Relaxed crystal structures

Tc2AlSi (Fm-3m), relaxed in r2SCAN:
{"group": "Fm-3m", "cell": {"a": 5.958}, "sites": [["Tc", "8c", 0.25, 0.25, 0.25], ["Si", "4a", 0, 0, 0], ["Al", "4b", 0.5, 0.5, 0.5]]}

Tc2AlSi (P4mm), relaxed in r2SCAN:
{"group": "P4mm", "cell": {"a": 3.106, "c": 5.607}, "sites": [["Tc", "1a", 0, 0, 0], ["Tc", "1b", 0.5, 0.5, 0.299], ["Al", "1a", 0, 0, 0.5274], ["Si", "1b", 0.5, 0.5, 0.7835]]}

Ni2AlSi (Pmc21), relaxed in r2SCAN:
{"group": "Pmc2_1", "cell": {"a": 3.074, "b": 5.877, "c": 5.45}, "sites": [["Ni", "2a", 0, 0.9322, 0.008], ["Ni", "2b", 0.5, 0.5569, 0.9965], ["Si", "2a", 0, 0.3153, 0.1898], ["Al", "2b", 0.5, 0.1778, 0.8203]]}
